Relaxed structures from a DFT study of Hf(NMe2)4 adsorbed on a free sheet of graphene

They can include metastable forms and reference structures, such as a clean host or a free molecule. Learned potentials proposed many of the starting structures, and made any amorphous part.

A slab (C58H24HfN4), relaxed in r2SCAN+rVV10 with the first atom held:
87
Lattice="12.2736 0 0 -6.1368 10.6293 0 0 0 24" pbc="T T F"
C 0 0 5.001
C 2.454 0 5.04
C 9.818 0 5.019
C -0.001 1.417 5.018
C 2.454 1.417 5.042
C 9.818 1.417 5.038
C -1.228 2.126 5.037
C 1.226 2.126 5.035
C 1.227 3.543 5.049
C 2.454 4.252 5.049
C 2.454 5.67 5.045
C 4.908 5.67 5.05
C 3.681 6.378 5.039
C 3.681 7.795 5.029
C 6.136 7.795 5.04
C 2.454 8.504 5.03
C 4.909 8.504 5.024
C 7.363 8.503 5.04
C -4.91 9.92 5.021
C 2.454 9.921 5.029
C 4.909 9.921 5.009
C 4.909 0 5.067
C 7.364 0 5.054
C 4.909 1.417 5.067
C 7.364 1.417 5.064
C 3.681 2.126 5.058
C 6.136 2.126 5.07
C 8.591 2.126 5.06
C -1.228 3.543 5.06
C 3.681 3.543 5.055
C 6.136 3.543 5.068
C 8.591 3.543 5.072
C -2.456 4.252 5.074
C -0.001 4.252 5.06
C 4.908 4.253 5.059
C 7.363 4.252 5.073
C -2.456 5.669 5.08
C -0.001 5.669 5.067
C 7.363 5.67 5.071
C -3.683 6.378 5.076
C -1.228 6.378 5.076
C 1.227 6.378 5.056
C 6.135 6.378 5.055
C -3.683 7.795 5.063
C -1.228 7.795 5.074
C 1.227 7.795 5.052
C -2.456 8.504 5.066
C -0.001 8.504 5.065
C -2.456 9.921 5.059
C -0.001 9.921 5.065
H 3.649 9.2 7.515
H 0.873 0.548 7.579
H 6.018 4.966 7.628
H 3.557 5.201 7.564
H -3.82 9.186 7.636
H 9.004 0.042 8.1
H 1.969 9.138 8.06
C 2.952 9.587 8.274
C 0.437 0.239 8.54
C 3.602 5.735 8.524
H 2.787 6.464 8.54
H 11.671 0.577 8.559
C 5.971 5.442 8.619
C -4.254 8.97 8.623
N 4.88 6.387 8.718
N 6.653 9.435 8.729
H 6.935 5.933 8.788
H -4.193 7.887 8.774
H 0.983 0.786 9.326
H 3.401 4.989 9.311
H 5.879 4.634 9.362
H -3.602 9.443 9.374
Hf 5.171 8.253 9.511
N 3.428 9.273 9.604
H 8.585 0.222 10.608
H 1.549 9.328 10.567
C 2.559 9.758 10.647
N 5.758 7.886 11.418
H 4.825 6.011 11.555
H 2.964 9.493 11.625
H -5.437 9.677 11.611
C 5.441 6.683 12.158
C 6.59 8.784 12.191
H 6.35 6.136 12.451
H -4.738 8.305 12.489
H 4.888 6.909 13.082
H 6.087 9.11 13.113

A slab (C58H24HfN4), relaxed in r2SCAN+rVV10 with the first atom held:
87
Lattice="12.2736 0 0 -6.1368 10.6293 0 0 0 24" pbc="T T F"
C 0 0 5.001
C 2.455 0 5.007
C 4.91 0 5.001
C 7.365 0 4.983
C 9.819 0 4.992
C 0 1.417 4.995
C 2.455 1.417 5.002
C 4.91 1.417 5.001
C 7.365 1.417 4.982
C 9.819 1.417 4.984
C -1.227 2.126 4.992
C 1.227 2.126 4.994
C 3.682 2.126 5.004
C 6.137 2.126 4.995
C 8.592 2.126 4.975
C -1.227 3.543 4.993
C 1.228 3.543 4.992
C 3.682 3.543 5.004
C 6.137 3.543 5
C 8.592 3.543 4.984
C -2.454 4.251 4.994
C 0 4.252 4.993
C 2.455 4.252 4.999
C 4.91 4.252 5.007
C 7.365 4.252 4.998
C -2.454 5.669 5.006
C 0.001 5.669 5
C 2.455 5.669 5
C 4.91 5.669 5.009
C 7.365 5.669 5.01
C -3.682 6.378 5.012
C -1.227 6.378 5.006
C 1.228 6.378 4.998
C 3.682 6.378 5.002
C 6.137 6.378 5.013
C -3.682 7.795 5.016
C -1.227 7.795 5.007
C 1.228 7.795 4.994
C 3.683 7.795 4.995
C 6.137 7.795 5.013
C -4.909 8.504 5.015
C -2.454 8.504 5.012
C 0 8.504 4.997
C 2.455 8.504 4.989
C 4.91 8.504 5.005
C -4.909 9.921 5.008
C -2.454 9.921 5.009
C 0.001 9.921 4.992
C 2.456 9.921 4.985
C 4.91 9.921 5.002
H 0.258 2.954 7.523
H 1.286 9.384 7.513
H 0.96 0.589 7.601
H 9.008 2.374 7.58
H 3.502 8.262 7.741
H 7.376 2.905 7.999
H 8.747 4.029 8.14
C 8.434 2.983 8.296
H 7.083 0.182 8.508
C -0.128 2.835 8.545
C 1.433 9.832 8.507
C 0.552 0.546 8.622
H -0.964 3.529 8.67
N -0.544 1.473 8.807
C 3.511 8.676 8.76
N 2.836 9.955 8.837
H 6.369 10.145 8.802
H 4.559 8.766 9.067
H 0.676 3.153 9.229
H 0.9 9.189 9.226
H 1.385 0.758 9.311
H 3.043 7.93 9.421
Hf 9.93 0.948 9.632
N 8.67 2.53 9.65
H 6.881 3.273 10.488
C 7.97 3.306 10.641
H 8.268 4.365 10.613
N 10.345 0.427 11.551
H 8.184 2.92 11.639
H -0.173 1.57 11.696
H 2.559 9.77 11.739
C 11.499 0.885 12.298
C 3.412 10.124 12.323
H 12.144 0.046 12.6
H 4 9.244 12.627
H 11.203 1.412 13.217
H 3.024 10.587 13.242

A slab (C58H24HfN4), relaxed in r2SCAN+rVV10 with the first atom held:
87
Lattice="12.2736 0 0 -6.1368 10.6293 0 0 0 24" pbc="T T F"
C 0 0 5.001
C 2.454 0 5.011
C 4.909 0 5.026
C 7.364 0 5.026
C 9.818 0 5.002
C 0 1.417 5.005
C 2.453 1.417 5.02
C 4.909 1.417 5.031
C 7.364 1.417 5.026
C 9.819 1.417 5.001
C -1.228 2.126 5.001
C 1.227 2.126 5.017
C 3.681 2.126 5.03
C 6.136 2.126 5.033
C 8.591 2.126 5.015
C -1.228 3.543 5.005
C 1.226 3.542 5.02
C 3.681 3.543 5.036
C 6.136 3.543 5.036
C 8.591 3.543 5.019
C -2.455 4.251 5.01
C -0.001 4.251 5.012
C 2.454 4.251 5.03
C 4.909 4.252 5.039
C 7.364 4.252 5.029
C -2.455 5.669 5.016
C -0.001 5.668 5.018
C 2.454 5.669 5.03
C 4.909 5.669 5.035
C 7.364 5.669 5.027
C -3.683 6.378 5.02
C -1.228 6.377 5.018
C 1.227 6.378 5.025
C 3.681 6.377 5.032
C 6.136 6.378 5.029
C -3.683 7.795 5.015
C -1.228 7.795 5.024
C 1.227 7.795 5.028
C 3.682 7.795 5.026
C 6.136 7.795 5.018
C -4.91 8.504 5.009
C -2.456 8.503 5.019
C -0.001 8.503 5.028
C 2.454 8.503 5.026
C 4.909 8.504 5.016
C -4.91 9.921 5.003
C -2.456 9.921 5.019
C -0.001 9.921 5.029
C 2.454 9.921 5.019
C 4.909 9.921 5.002
H 11.041 0.768 7.498
H -3.997 9.356 7.549
H 3.591 0.716 7.61
H -1.282 4.713 7.55
H 1.17 4.955 7.576
H 9.367 0.868 8.058
H 4.091 9.941 8.081
C 10.341 0.393 8.261
C -1.22 4.202 8.521
H 6.789 9.339 8.51
C -4.442 9.667 8.505
C 3.156 0.926 8.598
H 10.233 3.481 8.573
C 1.153 4.478 8.567
N 1.785 0.47 8.696
N 0.057 3.542 8.7
H 2.118 3.978 8.703
H 3.226 2.006 8.762
H 3.801 0.439 9.346
H -1.395 4.967 9.295
H 1.093 5.285 9.314
H -3.91 9.115 9.296
Hf 0.325 1.67 9.489
N 10.836 0.686 9.589
C 9.961 0.217 10.635
H 8.963 0.676 10.565
H 3.681 9.757 10.587
N 0.932 2.011 11.395
H 2.031 0.229 11.556
H 10.38 0.463 11.611
H -0.018 3.876 11.566
C 1.778 1.11 12.15
C 0.604 3.199 12.156
H 2.719 1.595 12.451
H 1.508 3.75 12.457
H 1.283 0.766 13.07
H 0.055 2.952 13.076

The free adsorbate (C8H24HfN4), relaxed in r2SCAN+rVV10:
37
C8H24HfN4
Hf -0.019 -0.011 0.007
C 0.996 -0.694 2.735
N 0.472 0.397 1.936
C 0.452 1.642 2.668
H 2.022 -0.495 3.08
H 0.38 -0.88 3.628
H 1.021 -1.624 2.155
H -0.182 1.575 3.566
H 0.064 2.446 2.04
H 1.458 1.932 3.007
C 1.426 -2.273 -1.662
N 1.492 -1.08 -0.85
C 2.858 -0.661 -0.614
H 1.954 -3.116 -1.19
H 0.388 -2.578 -1.815
H 1.883 -2.12 -2.651
H 2.888 0.222 0.033
H 3.378 -0.404 -1.55
H 3.448 -1.448 -0.119
C -2.575 -1.627 1.013
N -1.754 -1.064 -0.033
C -2.325 -1.261 -1.35
H -2.118 -1.454 1.989
H -2.708 -2.712 0.886
H -3.58 -1.179 1.026
H -1.695 -0.8 -2.121
H -2.423 -2.328 -1.603
H -3.324 -0.808 -1.437
C -1.546 2.45 -0.981
N -0.276 1.754 -0.976
C 0.706 2.428 -1.797
H -2.283 1.916 -0.373
H -1.454 3.468 -0.574
H -1.957 2.544 -1.998
H 1.654 1.883 -1.793
H 0.376 2.51 -2.844
H 0.903 3.449 -1.439
